Relaxed structures: I4/mmm Ca4P2O(110) on R-3m KLaO2(0001)

2 cells of Ca4P2O(110) on 8 of KLaO2(0001), with [1-10] along [1-100]; the film is strained by +1.2% and −1.3% in the plane and +0.1% along its normal. The learned potential PET-MAD placed the film on the substrate, for up to three pairs of terminations. DFT then relaxed up to 6 Å on each side of the interface, with the rest of the substrate held and the rest of the film rigid, and the same atoms of each slab alone.

The interface (48 Ca, 24 K, 24 La, 60 O and 24 P atoms), relaxed in r2SCAN+rVV10:
180
Lattice="-5.5549 -3.2071 0 7.4066 -12.8286 0 0 0 50.4" pbc="T T F"
K 3.538 -12.926 6.564
K 1.686 -9.719 6.564
K -0.166 -6.512 6.564
K -2.017 -3.305 6.564
O 3.591 -10.754 8.127
O 1.739 -7.547 8.127
O -0.113 -4.34 8.127
O -1.964 -1.133 8.127
O 1.909 -13.863 8.322
O 0.058 -10.656 8.322
O -1.794 -7.449 8.322
O -3.646 -4.242 8.322
La 5.559 -11.754 9.265
La 3.707 -8.546 9.265
La 1.856 -5.339 9.265
La 0.004 -2.132 9.265
La 3.687 -14.972 9.506
La 1.835 -11.765 9.506
La -0.016 -8.558 9.506
La -1.868 -5.351 9.506
O 3.746 -12.802 10.641
O 5.494 -9.658 10.562
O 1.894 -9.595 10.641
O 3.642 -6.451 10.562
O 0.042 -6.388 10.641
O -1.809 -3.181 10.641
O 1.79 -3.244 10.562
O -0.061 -0.036 10.562
K 1.852 -13.898 12.467
K 0 -10.69 12.467
K 3.703 -10.691 12.467
K -1.852 -7.483 12.467
K 1.852 -7.483 12.467
K -3.703 -4.276 12.467
K 0 -4.276 12.467
K -1.852 -1.069 12.467
O 1.852 -11.759 14.351
O 5.555 -11.759 14.351
O 0 -8.552 14.351
O 3.703 -8.552 14.351
O -1.852 -5.345 14.351
O 1.852 -5.345 14.351
O -3.703 -2.138 14.351
O 0 -2.138 14.351
La 3.703 -12.829 15.55
La 1.852 -9.621 15.55
La 5.555 -9.621 15.55
La 0 -6.414 15.55
La 3.703 -6.414 15.55
La -1.852 -3.207 15.55
La 1.852 -3.207 15.55
La 0 0 15.55
O 1.852 -13.898 16.749
O 0 -10.69 16.749
O 3.703 -10.691 16.749
O -1.852 -7.483 16.749
O 1.852 -7.483 16.749
O -3.703 -4.276 16.749
O 0 -4.276 16.749
O -1.852 -1.069 16.749
K 1.852 -11.759 18.633
K 5.555 -11.759 18.633
K 0 -8.552 18.633
K 3.703 -8.552 18.633
K -1.852 -5.345 18.633
K 1.852 -5.345 18.633
K -3.703 -2.138 18.633
K 0 -2.138 18.633
O 0.005 -12.772 20.504
O 3.74 -12.796 20.453
O 1.824 -9.665 20.523
O -0.092 -6.441 20.504
O -5.491 -3.234 20.535
O -1.817 -9.57 20.58
O -3.667 -6.395 20.632
O -1.919 -3.255 20.593
La 1.886 -13.87 21.627
La 1.83 -7.489 21.628
La 3.736 -10.669 21.68
La 0.001 -4.285 21.733
La -1.838 -1.065 21.662
La -0.006 -10.718 21.788
La -1.872 -7.463 21.791
La -3.758 -4.27 21.896
O 1.951 -11.772 22.78
O 3.645 -8.535 22.776
O -0.092 -2.138 22.773
O 3.673 -14.871 22.876
O 5.656 -11.753 23.048
O 1.671 -5.535 22.965
O 0.016 -8.382 23.121
O -1.591 -5.463 23.179
K 1.952 -9.735 24.503
K -1.789 -3.145 24.543
K 3.669 -12.881 24.656
Ca 0.038 -6.413 24.658
K 3.515 -6.123 24.698
Ca 1.164 -14.744 25.081
O 5.294 -12.31 26.646
O -1.264 -7.538 26.611
P 1.274 -12.166 26.849
P 0.329 -4.148 26.849
Ca -2.717 -5.51 26.929
P -4.048 -2.965 26.894
P 2.404 -7.845 27.034
Ca 4.109 -9.994 27.193
Ca -0.823 -1.641 27.221
Ca 0.083 -9.631 27.269
Ca 3.721 -13.155 28.119
Ca 2.772 -5.2 28.112
Ca 0.026 -6.645 28.23
Ca 6.584 -11.533 28.347
O 2.415 -13.903 29.891
O 1.454 -5.898 29.89
P -2.353 -5.819 29.912
Ca 0.242 -3.741 29.948
Ca -3.681 -3.298 29.922
Ca 1.158 -11.741 29.991
P 4.175 -10.598 29.975
P -0.316 -9.277 30.02
Ca 2.703 -8.096 29.978
P -1.234 -1.246 29.986
Ca 3.79 -13.133 31.477
Ca 6.566 -11.527 31.478
Ca 0.085 -6.716 31.478
Ca 2.864 -5.115 31.477
O 5.177 -12.331 33.063
P 1.382 -12.198 33.063
Ca 3.902 -10.111 33.063
Ca -0.029 -9.74 33.065
P 2.493 -7.652 33.064
O -1.303 -7.521 33.063
Ca -2.579 -5.3 33.063
P 0.456 -4.18 33.063
P -3.988 -2.841 33.064
Ca -0.955 -1.722 33.065
Ca 6.567 -11.529 34.65
Ca 0.086 -6.719 34.65
Ca 3.788 -13.131 34.65
Ca 2.863 -5.113 34.65
O 2.4 -13.935 36.236
Ca 1.124 -11.714 36.236
P 4.16 -10.595 36.235
P -0.285 -9.255 36.236
Ca 2.749 -8.137 36.237
O 1.474 -5.917 36.236
P -2.321 -5.784 36.235
Ca 0.199 -3.697 36.236
Ca -3.732 -3.326 36.237
P -1.21 -1.237 36.236
Ca 3.79 -13.133 37.822
Ca 6.566 -11.527 37.822
Ca 0.085 -6.716 37.822
Ca 2.864 -5.115 37.822
O 5.186 -12.326 39.399
P 1.342 -12.211 39.358
Ca 3.941 -10.117 39.36
Ca -0.002 -9.695 39.36
P 2.438 -7.69 39.359
O -1.295 -7.516 39.399
Ca -2.54 -5.306 39.36
P 0.416 -4.193 39.358
P -4.043 -2.88 39.359
Ca -0.928 -1.677 39.36
Ca 3.69 -13.186 40.827
Ca 2.764 -5.168 40.827
Ca 6.445 -11.598 41.221
Ca -0.035 -6.787 41.221
Ca 1.093 -11.792 42.33
Ca 2.674 -8.112 42.333
Ca 0.167 -3.774 42.33
Ca -3.806 -3.301 42.333
P 4.011 -10.568 42.384
P -0.366 -9.406 42.385
P -2.47 -5.757 42.384
P -1.292 -1.389 42.385
O 2.52 -13.864 42.641
O 1.594 -5.846 42.641
Ca 4.139 -12.922 43.847
Ca -2.342 -8.112 43.847

The strained slab of I4/mmm Ca4P2O(110) alone (48 Ca, 12 O and 24 P atoms), relaxed in r2SCAN+rVV10:
84
Lattice="-5.5549 -3.2071 0 7.4066 -12.8286 0 0 0 32" pbc="T T F"
Ca 1.362 -14.523 6.802
Ca 0.438 -6.51 6.802
O 5.302 -12.251 7.999
O -1.177 -7.445 7.999
P 1.232 -12.177 8.256
Ca 3.875 -10.176 8.335
Ca -0.091 -9.712 8.334
P 2.404 -7.797 8.255
Ca -2.594 -5.357 8.336
P 0.301 -4.162 8.255
P -4.08 -2.988 8.253
Ca -1.005 -1.689 8.335
Ca 3.678 -13.195 9.421
Ca 2.748 -5.172 9.42
Ca 6.466 -11.574 9.811
Ca -0.012 -6.771 9.811
O 2.407 -13.926 11.241
O 1.48 -5.907 11.24
Ca 1.165 -11.71 11.287
P 4.119 -10.614 11.282
P -0.349 -9.285 11.282
Ca 2.777 -8.088 11.287
P -2.36 -5.802 11.282
Ca 0.234 -3.696 11.287
Ca -3.711 -3.281 11.287
P -1.273 -1.265 11.281
Ca 3.785 -13.131 12.828
Ca 6.561 -11.525 12.829
Ca 0.08 -6.714 12.829
Ca 2.859 -5.113 12.828
O 5.172 -12.329 14.414
P 1.377 -12.196 14.414
Ca 3.897 -10.109 14.414
Ca -0.034 -9.738 14.415
P 2.488 -7.649 14.414
O -1.308 -7.518 14.414
Ca -2.584 -5.298 14.414
P 0.452 -4.178 14.414
P -3.993 -2.839 14.414
Ca -0.96 -1.72 14.415
Ca 3.784 -13.129 16.001
Ca 6.562 -11.527 16
Ca 0.081 -6.716 16
Ca 2.858 -5.111 16.001
O 2.395 -13.933 17.586
Ca 1.12 -11.712 17.586
P 4.155 -10.592 17.586
P -0.289 -9.253 17.587
Ca 2.744 -8.134 17.587
O 1.469 -5.915 17.586
P -2.326 -5.781 17.586
Ca 0.194 -3.694 17.586
Ca -3.737 -3.324 17.587
P -1.215 -1.235 17.587
Ca 3.785 -13.131 19.172
Ca 6.561 -11.525 19.173
Ca 0.08 -6.714 19.173
Ca 2.859 -5.113 19.172
O 5.181 -12.324 20.75
P 1.337 -12.208 20.709
Ca 3.936 -10.115 20.711
Ca -0.007 -9.692 20.71
P 2.433 -7.688 20.71
O -1.3 -7.513 20.75
Ca -2.545 -5.304 20.711
P 0.411 -4.191 20.709
P -4.048 -2.877 20.71
Ca -0.933 -1.675 20.71
Ca 3.685 -13.183 22.178
Ca 2.759 -5.165 22.178
Ca 6.441 -11.596 22.571
Ca -0.04 -6.785 22.571
Ca 1.088 -11.79 23.681
P 4.006 -10.566 23.734
P -0.371 -9.404 23.736
Ca 2.67 -8.109 23.684
P -2.474 -5.755 23.734
Ca 0.162 -3.772 23.681
Ca -3.811 -3.299 23.684
P -1.297 -1.386 23.736
O 2.515 -13.862 23.992
O 1.589 -5.844 23.992
Ca 4.134 -12.92 25.198
Ca -2.346 -8.109 25.198
